Relaxed structures: amorphous Hf0.8Y0.2O1.63N0.18 on GaN

The learned potential PET-MAD made the insulator by melting and quenching. DFT then relaxed each cell, the stacks only partly.

A periodic stack with two interfaces, and hydrogen caps where the channel is cut (Ga120H18Hf32N128O73Y8), relaxed in r2SCAN:
379
Lattice="9.5674 5.5237 0 -9.5674 5.5237 0 0 0 46.5354" pbc="T T T"
Ga 4.769 2.789 0.025
Ga -0.026 5.568 0.008
Ga -1.605 8.298 0.045
Ga -4.782 2.81 0.065
Ga -6.382 5.529 0.059
Ga -3.224 5.582 0.081
Ga 1.542 8.366 0.11
N -0.016 1.866 0.574
N 3.147 1.861 0.621
N -1.616 4.616 0.61
N 1.576 4.644 0.613
N 4.731 4.647 0.626
N 7.971 4.634 0.598
N 3.169 7.421 0.62
N 6.37 7.362 0.628
N -4.788 4.636 0.706
N -8.005 4.673 0.679
N -3.212 7.415 0.689
N -0.021 7.386 0.703
Ga 0 1.841 2.557
Ga 3.182 1.847 2.579
Ga -7.982 4.618 2.608
Ga -4.785 4.606 2.627
Ga -1.594 4.6 2.581
Ga 1.597 4.61 2.566
Ga 4.778 4.616 2.565
Ga 7.973 4.613 2.558
Ga -3.193 7.377 2.616
Ga -0.007 7.365 2.62
Ga 3.188 7.364 2.584
Ga 6.382 7.357 2.574
N 0 0 3.237
N -4.784 2.762 3.237
N -1.595 2.762 3.237
N 1.595 2.762 3.237
N 4.784 2.762 3.237
N -6.378 5.524 3.237
N -3.189 5.524 3.237
N 0 5.524 3.237
N 3.189 5.524 3.237
N 6.378 5.524 3.237
N -1.595 8.286 3.237
N 1.595 8.286 3.237
Ga 0 0 5.194
Ga -4.784 2.762 5.194
Ga -1.595 2.762 5.194
Ga 1.595 2.762 5.194
Ga 4.784 2.762 5.194
Ga -6.378 5.524 5.194
Ga -3.189 5.524 5.194
Ga 0 5.524 5.194
Ga 3.189 5.524 5.194
Ga 6.378 5.524 5.194
Ga -1.595 8.286 5.194
Ga 1.595 8.286 5.194
N -3.189 1.841 5.835
N 0 1.841 5.835
N 3.189 1.841 5.835
N -7.973 4.603 5.835
N -4.784 4.603 5.835
N -1.595 4.603 5.835
N 1.595 4.603 5.835
N 4.784 4.603 5.835
N 7.973 4.603 5.835
N -3.189 7.365 5.835
N 0 7.365 5.835
N 3.189 7.365 5.835
Ga -3.189 1.841 7.792
Ga 0 1.841 7.792
Ga 3.189 1.841 7.792
Ga -7.973 4.603 7.792
Ga -4.784 4.603 7.792
Ga -1.595 4.603 7.792
Ga 1.595 4.603 7.792
Ga 4.784 4.603 7.792
Ga 7.973 4.603 7.792
Ga -3.189 7.365 7.792
Ga 0 7.365 7.792
Ga 3.189 7.365 7.792
N 0 0 8.432
N -4.784 2.762 8.432
N -1.595 2.762 8.432
N 1.595 2.762 8.432
N 4.784 2.762 8.432
N -6.378 5.524 8.432
N -3.189 5.524 8.432
N 0 5.524 8.432
N 3.189 5.524 8.432
N 6.378 5.524 8.432
N -1.595 8.286 8.432
N 1.595 8.286 8.432
Ga 0 0 10.389
Ga -4.784 2.762 10.389
Ga -1.595 2.762 10.389
Ga 1.595 2.762 10.389
Ga 4.784 2.762 10.389
Ga -6.378 5.524 10.389
Ga -3.189 5.524 10.389
Ga 0 5.524 10.389
Ga 3.189 5.524 10.389
Ga 6.378 5.524 10.389
Ga -1.595 8.286 10.389
Ga 1.595 8.286 10.389
N -3.189 1.841 11.029
N 0 1.841 11.029
N 3.189 1.841 11.029
N -7.973 4.603 11.029
N -4.784 4.603 11.029
N -1.595 4.603 11.029
N 1.595 4.603 11.029
N 4.784 4.603 11.029
N 7.973 4.603 11.029
N -3.189 7.365 11.029
N 0 7.365 11.029
N 3.189 7.365 11.029
H -3.189 1.841 12.049
H 0 1.841 12.049
H 3.189 1.841 12.049
H -7.973 4.603 12.049
H -1.595 4.603 12.049
H 4.784 4.603 12.049
H -3.189 7.365 12.049
H 0 7.365 12.049
H 3.189 7.365 12.049
H -3.189 1.841 16.009
H 0 1.841 16.009
H 3.189 1.841 16.009
H -7.973 4.603 16.009
H -1.595 4.603 16.009
H 4.784 4.603 16.009
H -3.189 7.365 16.009
H 0 7.365 16.009
H 3.189 7.365 16.009
N -3.189 1.841 17.029
N 0 1.841 17.029
N 3.189 1.841 17.029
N -7.973 4.603 17.029
N -4.784 4.603 17.029
N -1.595 4.603 17.029
N 1.595 4.603 17.029
N 4.784 4.603 17.029
N 7.973 4.603 17.029
N -3.189 7.365 17.029
N 0 7.365 17.029
N 3.189 7.365 17.029
Ga 0 0 17.669
Ga -4.784 2.762 17.669
Ga -1.595 2.762 17.669
Ga 1.595 2.762 17.669
Ga 4.784 2.762 17.669
Ga -6.378 5.524 17.669
Ga -3.189 5.524 17.669
Ga 0 5.524 17.669
Ga 3.189 5.524 17.669
Ga 6.378 5.524 17.669
Ga -1.595 8.286 17.669
Ga 1.595 8.286 17.669
N 0 0 19.626
N -4.784 2.762 19.626
N -1.595 2.762 19.626
N 1.595 2.762 19.626
N 4.784 2.762 19.626
N -6.378 5.524 19.626
N -3.189 5.524 19.626
N 0 5.524 19.626
N 3.189 5.524 19.626
N 6.378 5.524 19.626
N -1.595 8.286 19.626
N 1.595 8.286 19.626
Ga -3.189 1.841 20.266
Ga 0 1.841 20.266
Ga 3.189 1.841 20.266
Ga -7.973 4.603 20.266
Ga -4.784 4.603 20.266
Ga -1.595 4.603 20.266
Ga 1.595 4.603 20.266
Ga 4.784 4.603 20.266
Ga 7.973 4.603 20.266
Ga -3.189 7.365 20.266
Ga 0 7.365 20.266
Ga 3.189 7.365 20.266
N -3.189 1.841 22.223
N 0 1.841 22.223
N 3.189 1.841 22.223
N -7.973 4.603 22.223
N -4.784 4.603 22.223
N -1.595 4.603 22.223
N 1.595 4.603 22.223
N 4.784 4.603 22.223
N 7.973 4.603 22.223
N -3.189 7.365 22.223
N 0 7.365 22.223
N 3.189 7.365 22.223
Ga 0 0 22.863
Ga -4.784 2.762 22.863
Ga -1.595 2.762 22.863
Ga 1.595 2.762 22.863
Ga 4.784 2.762 22.863
Ga -6.378 5.524 22.863
Ga -3.189 5.524 22.863
Ga 0 5.524 22.863
Ga 3.189 5.524 22.863
Ga 6.378 5.524 22.863
Ga -1.595 8.286 22.863
Ga 1.595 8.286 22.863
N 0 0 24.82
N -4.784 2.762 24.82
N -1.595 2.762 24.82
N 1.595 2.762 24.82
N 4.784 2.762 24.82
N -6.378 5.524 24.82
N -3.189 5.524 24.82
N 0 5.524 24.82
N 3.189 5.524 24.82
N 6.378 5.524 24.82
N -1.595 8.286 24.82
N 1.595 8.286 24.82
Ga 0.008 1.828 25.43
Ga -3.184 1.861 25.422
Ga 4.784 4.578 25.422
Ga 3.185 7.387 25.434
Ga -7.956 4.611 25.511
Ga -4.793 4.615 25.465
Ga -1.595 4.611 25.459
Ga 1.569 4.585 25.456
Ga -6.363 7.35 25.492
Ga -3.176 7.364 25.541
Ga -0.012 7.368 25.492
Ga -1.566 10.093 25.468
N 0.049 1.773 27.323
N -3.143 1.83 27.386
N -4.807 4.582 27.372
N -1.568 4.591 27.376
N -6.307 7.335 27.427
N -0.014 7.354 27.414
N 3.203 7.351 27.391
N 1.603 4.546 27.468
N -7.927 4.599 27.473
N 4.802 4.576 27.474
N -3.163 7.341 27.523
N -1.587 10.028 27.459
Ga 6.433 5.514 27.745
Ga 3.183 5.52 27.772
Ga 1.622 2.648 28.033
Ga -1.502 2.741 27.953
Ga -4.755 2.761 28.029
Ga -3.2 5.447 28.058
Ga -0.006 5.526 28.091
Ga 1.587 8.27 28.073
Ga 0.014 11.004 28.088
Ga -6.329 5.512 28.194
Ga -4.76 8.223 28.205
Ga -1.554 8.19 28.322
O -1.087 2.744 29.705
O 1.735 2.177 29.801
O -3.303 5.063 29.813
O 1.422 8.066 29.828
O 4.863 8.226 29.799
O 9.307 5.507 29.857
O -0.078 5.599 29.906
O 4.729 2.841 30.05
O -6.039 5.592 30.064
O -1.537 8.061 30.2
Hf 0.055 1.572 30.948
Y -1.606 4.405 31.01
Hf -4.829 4.15 31.081
Hf 0.387 7.219 31.196
Hf 3.235 1.902 31.261
Y -3.133 8.702 31.684
O 3.033 8.807 31.862
O 2.112 6.226 32.004
O -1.369 2.297 32.217
N 1.517 2.774 32.303
O -3.372 5.001 32.33
O 5.276 7.716 32.388
O 0.5 0.292 32.553
O 4.488 2.764 32.654
N -0.511 5.551 32.668
O 0.373 8.601 32.743
O -6.274 5.987 32.753
O 6.964 4.994 32.861
Hf -7.617 4.413 33.056
Hf 1.281 4.66 33.09
Hf 3.528 7.236 33.208
Hf 6.881 6.952 33.435
O -2.458 7.664 33.553
Hf -2.195 5.681 33.882
Hf 0.771 1.618 34.107
Y -1.108 9.473 34.243
O -2.652 3.492 34.33
Hf -5.235 7.35 34.442
O 2.622 5.585 34.476
N 3.206 8.852 34.465
O 0.445 3.631 34.73
O 5.063 6.764 34.823
O -8.512 4.958 34.942
N -1.187 1.216 34.974
O -4.192 5.671 34.979
O 2.484 1.873 35.14
Hf -4.473 3.712 35.36
O 4.866 3.425 35.476
O -1.171 5.291 35.712
Hf -1.299 3.106 35.888
Hf 4.097 5.173 35.902
N 0.983 7.442 36.146
Hf 1.999 9.156 36.224
Hf 0.791 5.487 36.321
O -1.23 9.235 36.33
O 2.383 4.218 36.722
O -3.053 3.22 36.797
O -5.66 3.654 37.094
O 0.157 2.213 37.209
Y 8.706 5.619 37.316
O -6.247 6.319 37.337
Hf 2.138 2.373 37.463
O 4.135 5.861 37.731
Hf -0.471 7.869 37.796
O 0.847 9.589 37.898
O 0.235 5.775 38.205
O 6.826 6.008 38.151
Y 5.414 7.669 38.305
O -2.317 7.868 38.408
Hf -5.682 5.207 38.898
O 2.514 2.988 39.317
O -4.11 4.079 39.484
O 8.868 5.258 39.607
O -2.207 2.376 39.833
Y 3.896 4.697 39.833
O -7.456 5.838 39.765
O 0.123 7.864 39.793
O 2.888 8.958 39.776
N -4.825 6.759 40.03
Hf 0.874 9.719 40.136
O -1.806 5.873 40.168
Hf 7.107 5.95 40.208
Hf -3.025 7.655 40.224
O 5.009 6.589 40.304
O 6.033 4.156 40.362
Hf 0.24 5.829 40.469
Hf -2.543 4.093 40.751
O 2.363 6.139 40.817
Hf -6.573 7.152 41.047
Hf 3.627 7.805 41.147
O -0.369 3.997 41.345
O 3.382 3.485 41.863
O 0.319 9.756 42.068
O -4.208 2.952 42.19
O -2.362 7.957 42.209
O -5.981 5.375 42.251
O 7.645 6.494 42.254
O 0.025 6.598 42.331
O 1.486 1.191 42.417
O -2.871 5.087 42.513
O 2.562 8.383 42.713
Y -0.07 2.471 43.026
Y -1.659 9.865 43.349
Hf -7.817 4.856 43.407
Hf -1.786 6.543 43.529
Hf -4.611 4.658 43.554
Hf 1.485 6.91 43.734
Hf 6.36 7.254 43.723
Hf 3.225 3.783 43.821
N 6.33 5.491 44.546
N 2.924 5.679 44.498
O -1.656 2.656 44.604
O 1.534 3.001 44.589
O -9.45 5.521 44.551
O 4.566 2.826 44.75
O -0.132 5.86 44.708
O -1.672 8.18 44.745
O -4.514 2.981 44.762
O -6.295 5.196 44.779
O -3.334 5.755 44.784
O 1.273 8.533 44.824
Ga -0.01 0.022 46.435
Ga 6.335 5.495 46.42
Ga 3.163 5.599 46.424
Ga -1.624 2.773 46.505
Ga 1.565 2.808 46.491

A periodic stack with two interfaces, and hydrogen caps where the channel is cut (Ga120H18Hf32N128O73Y8), relaxed in r2SCAN:
379
Lattice="9.5674 5.5237 0 -9.5674 5.5237 0 0 0 46.8385" pbc="T T T"
Ga -0.016 5.5 -0.003
Ga -1.573 2.72 0.063
Ga -3.204 5.497 0.122
Ga 1.575 8.267 0.335
N 0.021 1.773 0.63
N -4.831 4.558 0.625
N 1.592 4.569 0.619
N 4.759 4.592 0.599
N 7.959 4.602 0.621
N 3.183 7.335 0.63
N -6.383 7.351 0.622
N 1.573 10.134 0.559
N -1.585 4.574 0.673
N -0.021 7.35 0.685
N 6.383 7.336 0.652
N -3.2 7.353 0.686
Ga 0.006 1.83 2.58
Ga 3.192 1.844 2.567
Ga -7.977 4.634 2.585
Ga -4.797 4.596 2.575
Ga -1.591 4.598 2.607
Ga 1.599 4.596 2.571
Ga 4.785 4.601 2.559
Ga 7.97 4.61 2.562
Ga -3.193 7.37 2.606
Ga -0.023 7.355 2.633
Ga 3.208 7.35 2.615
Ga 6.381 7.356 2.583
N 0 0 3.237
N -4.784 2.762 3.237
N -1.595 2.762 3.237
N 1.595 2.762 3.237
N 4.784 2.762 3.237
N -6.378 5.524 3.237
N -3.189 5.524 3.237
N 0 5.524 3.237
N 3.189 5.524 3.237
N 6.378 5.524 3.237
N -1.595 8.286 3.237
N 1.595 8.286 3.237
Ga 0 0 5.194
Ga -4.784 2.762 5.194
Ga -1.595 2.762 5.194
Ga 1.595 2.762 5.194
Ga 4.784 2.762 5.194
Ga -6.378 5.524 5.194
Ga -3.189 5.524 5.194
Ga 0 5.524 5.194
Ga 3.189 5.524 5.194
Ga 6.378 5.524 5.194
Ga -1.595 8.286 5.194
Ga 1.595 8.286 5.194
N -3.189 1.841 5.835
N 0 1.841 5.835
N 3.189 1.841 5.835
N -7.973 4.603 5.835
N -4.784 4.603 5.835
N -1.595 4.603 5.835
N 1.595 4.603 5.835
N 4.784 4.603 5.835
N 7.973 4.603 5.835
N -3.189 7.365 5.835
N 0 7.365 5.835
N 3.189 7.365 5.835
Ga -3.189 1.841 7.792
Ga 0 1.841 7.792
Ga 3.189 1.841 7.792
Ga -7.973 4.603 7.792
Ga -4.784 4.603 7.792
Ga -1.595 4.603 7.792
Ga 1.595 4.603 7.792
Ga 4.784 4.603 7.792
Ga 7.973 4.603 7.792
Ga -3.189 7.365 7.792
Ga 0 7.365 7.792
Ga 3.189 7.365 7.792
N 0 0 8.432
N -4.784 2.762 8.432
N -1.595 2.762 8.432
N 1.595 2.762 8.432
N 4.784 2.762 8.432
N -6.378 5.524 8.432
N -3.189 5.524 8.432
N 0 5.524 8.432
N 3.189 5.524 8.432
N 6.378 5.524 8.432
N -1.595 8.286 8.432
N 1.595 8.286 8.432
Ga 0 0 10.389
Ga -4.784 2.762 10.389
Ga -1.595 2.762 10.389
Ga 1.595 2.762 10.389
Ga 4.784 2.762 10.389
Ga -6.378 5.524 10.389
Ga -3.189 5.524 10.389
Ga 0 5.524 10.389
Ga 3.189 5.524 10.389
Ga 6.378 5.524 10.389
Ga -1.595 8.286 10.389
Ga 1.595 8.286 10.389
N -3.189 1.841 11.029
N 0 1.841 11.029
N 3.189 1.841 11.029
N -7.973 4.603 11.029
N -4.784 4.603 11.029
N -1.595 4.603 11.029
N 1.595 4.603 11.029
N 4.784 4.603 11.029
N 7.973 4.603 11.029
N -3.189 7.365 11.029
N 0 7.365 11.029
N 3.189 7.365 11.029
H -3.189 1.841 12.049
H 0 1.841 12.049
H 3.189 1.841 12.049
H -7.973 4.603 12.049
H -1.595 4.603 12.049
H 4.784 4.603 12.049
H -3.189 7.365 12.049
H 0 7.365 12.049
H 3.189 7.365 12.049
H -3.189 1.841 16.009
H 0 1.841 16.009
H 3.189 1.841 16.009
H -7.973 4.603 16.009
H -1.595 4.603 16.009
H 4.784 4.603 16.009
H -3.189 7.365 16.009
H 0 7.365 16.009
H 3.189 7.365 16.009
N -3.189 1.841 17.029
N 0 1.841 17.029
N 3.189 1.841 17.029
N -7.973 4.603 17.029
N -4.784 4.603 17.029
N -1.595 4.603 17.029
N 1.595 4.603 17.029
N 4.784 4.603 17.029
N 7.973 4.603 17.029
N -3.189 7.365 17.029
N 0 7.365 17.029
N 3.189 7.365 17.029
Ga 0 0 17.669
Ga -4.784 2.762 17.669
Ga -1.595 2.762 17.669
Ga 1.595 2.762 17.669
Ga 4.784 2.762 17.669
Ga -6.378 5.524 17.669
Ga -3.189 5.524 17.669
Ga 0 5.524 17.669
Ga 3.189 5.524 17.669
Ga 6.378 5.524 17.669
Ga -1.595 8.286 17.669
Ga 1.595 8.286 17.669
N 0 0 19.626
N -4.784 2.762 19.626
N -1.595 2.762 19.626
N 1.595 2.762 19.626
N 4.784 2.762 19.626
N -6.378 5.524 19.626
N -3.189 5.524 19.626
N 0 5.524 19.626
N 3.189 5.524 19.626
N 6.378 5.524 19.626
N -1.595 8.286 19.626
N 1.595 8.286 19.626
Ga -3.189 1.841 20.266
Ga 0 1.841 20.266
Ga 3.189 1.841 20.266
Ga -7.973 4.603 20.266
Ga -4.784 4.603 20.266
Ga -1.595 4.603 20.266
Ga 1.595 4.603 20.266
Ga 4.784 4.603 20.266
Ga 7.973 4.603 20.266
Ga -3.189 7.365 20.266
Ga 0 7.365 20.266
Ga 3.189 7.365 20.266
N -3.189 1.841 22.223
N 0 1.841 22.223
N 3.189 1.841 22.223
N -7.973 4.603 22.223
N -4.784 4.603 22.223
N -1.595 4.603 22.223
N 1.595 4.603 22.223
N 4.784 4.603 22.223
N 7.973 4.603 22.223
N -3.189 7.365 22.223
N 0 7.365 22.223
N 3.189 7.365 22.223
Ga 0 0 22.863
Ga -4.784 2.762 22.863
Ga -1.595 2.762 22.863
Ga 1.595 2.762 22.863
Ga 4.784 2.762 22.863
Ga -6.378 5.524 22.863
Ga -3.189 5.524 22.863
Ga 0 5.524 22.863
Ga 3.189 5.524 22.863
Ga 6.378 5.524 22.863
Ga -1.595 8.286 22.863
Ga 1.595 8.286 22.863
N 0 0 24.82
N -4.784 2.762 24.82
N -1.595 2.762 24.82
N 1.595 2.762 24.82
N 4.784 2.762 24.82
N -6.378 5.524 24.82
N -3.189 5.524 24.82
N 0 5.524 24.82
N 3.189 5.524 24.82
N 6.378 5.524 24.82
N -1.595 8.286 24.82
N 1.595 8.286 24.82
Ga -7.964 4.605 25.435
Ga -1.595 10.113 25.442
Ga -3.18 1.855 25.481
Ga -0.01 1.854 25.458
Ga -4.795 4.606 25.471
Ga -1.58 4.604 25.515
Ga 1.595 4.61 25.475
Ga 4.777 4.595 25.455
Ga -6.363 7.363 25.482
Ga -3.194 7.383 25.472
Ga -0.005 7.366 25.483
Ga 3.195 7.371 25.477
N -3.153 1.877 27.444
N -0.02 1.879 27.404
N -7.963 4.626 27.363
N -4.808 4.632 27.417
N 1.614 4.624 27.431
N 4.776 4.615 27.393
N -6.343 7.372 27.434
N -3.201 7.425 27.403
N 0.006 7.389 27.439
N 3.206 7.399 27.434
N -1.592 10.109 27.373
N -1.55 4.645 27.532
Ga 0.003 0.011 27.91
Ga 6.383 5.521 27.92
Ga 1.61 2.755 27.991
Ga 3.215 5.548 28.049
Ga -3.212 5.595 27.974
Ga 1.596 8.335 28.016
Ga -4.764 2.795 28.098
Ga -6.411 5.532 28.093
Ga -1.595 8.294 28.13
Ga -1.566 2.786 28.211
Ga 4.795 2.809 28.166
Ga 0.084 5.598 28.159
O 9.459 5.477 29.733
O 1.641 2.656 29.82
O 6.406 5.41 29.782
O -3.389 5.704 29.811
O -4.523 3.007 29.903
O -6.798 5.618 29.946
O 3.391 5.708 29.896
O -1.75 8.099 29.932
O 1.589 8.445 29.864
O 0.619 5.702 30.025
N 4.783 2.93 30.102
N -1.524 2.816 30.245
Hf -3.176 4.033 30.864
Hf 7.935 6.26 30.876
Hf -6.375 7.346 31
Y 0.428 3.832 31.137
Hf 4.981 4.919 31.143
Hf 2.027 6.87 31.064
Hf -3.155 7.457 31.139
Hf 1.216 10.263 31.21
O -1.943 5.553 31.995
O -4.796 6.524 32.092
O 2.353 3.249 32.221
O 6.31 6.294 32.152
O 6.224 3.625 32.301
N 9.06 5.316 32.258
O 3.698 6.235 32.269
O 1.945 8.672 32.271
O -7.411 6.165 32.49
O -4.058 3.741 32.65
O 0.944 6.35 32.865
Hf 4.977 7.473 33.274
O -0.112 3.621 33.425
Hf -0.828 5.641 33.576
Y -5.557 5.186 33.687
Y -1.657 9.822 33.797
Hf 1.673 2.348 33.952
O -1.482 7.523 34.242
Hf 1.626 7.9 34.257
N 3.571 8.324 34.56
O 0.647 9.598 34.571
O 6.186 7.217 34.807
O 2.969 3.315 35.011
O -6.998 6.233 35.1
O -4.252 6.316 35.16
O -1.688 5.036 35.301
Y -1.597 2.786 35.418
O 0.344 1.9 35.495
O 8.228 5.325 35.847
Hf -8.861 5.451 35.968
Hf -2.402 6.921 36.007
O 0.944 7.119 35.969
Hf -5.5 7.597 36.09
O -3.702 8.517 36.438
Y 4.681 7.762 36.492
O -2.744 2.808 37.302
O -5.044 4.315 37.339
O -1.273 8.084 37.37
O 4.906 5.712 37.493
Y 6.893 4.817 37.582
N 1.29 10.029 37.72
O -6.173 6.917 37.784
O 2.981 7.55 37.78
Hf 0.994 7.919 37.826
O -2.614 5.989 37.884
Hf -3.365 4.272 38.444
Hf -6.497 5.159 38.566
Hf 3.547 5.887 38.972
O 8.266 5.951 39.192
O 1.539 6.376 39.34
Hf -2.067 7.631 39.265
O 6.473 3.914 39.63
N -0.286 8.645 39.71
O 3.515 3.973 39.784
O -4.998 4.494 39.877
O -7.607 6.248 39.995
O 4.771 7.016 40.045
O -3.894 7.096 40.147
Hf 0.188 10.586 40.078
O 0.455 3.383 40.221
O -2.587 4.007 40.32
O -1.081 6.283 40.406
O 2.18 8.885 40.556
Hf 2.153 2.655 40.711
Y 6.923 6.488 41.04
Hf 0.726 7.375 40.956
Hf 5.275 3.351 41.321
Hf -0.812 4.432 41.321
Hf -3.895 5.506 41.373
Hf 3.937 8.371 41.397
O 8.813 5.414 41.909
O 0.785 5.411 42.125
O 3.397 3.332 42.229
O 5.592 5.126 42.157
O -2.487 8.442 42.425
O 1.548 1.649 42.523
O -1.199 2.761 42.48
O -4.986 4.343 42.532
O 3.111 6.949 42.542
O 5.734 7.603 42.507
O -4.645 6.977 42.613
O -2.332 5.422 42.669
N 0.548 8.066 42.972
Hf -0.909 9.342 43.441
Hf 1.406 6.35 43.731
Hf -0.038 1.736 43.816
Hf 4.826 6.255 43.79
Hf -6.37 7.36 43.823
Y -3.034 3.606 43.892
Hf -3.041 7.147 44.042
O 9.368 5.464 44.782
O 1.524 2.58 44.938
O 6.207 5.486 44.944
O -6.461 5.742 44.912
O 3.111 5.728 44.914
O 4.929 8.001 44.99
O -4.746 8.064 44.971
N -1.682 8.281 44.981
O -1.392 2.652 45.076
O -3.208 5.465 45.142
O 0.173 5.696 45.065
Ga -6.366 5.524 46.712
Ga -0.057 11.007 46.71
Ga 1.581 2.729 46.819
Ga 3.161 5.49 46.77
Ga 6.369 5.503 46.753
Ga 4.797 8.239 46.8
Ga -4.774 8.265 46.834
Ga -1.614 8.277 46.81
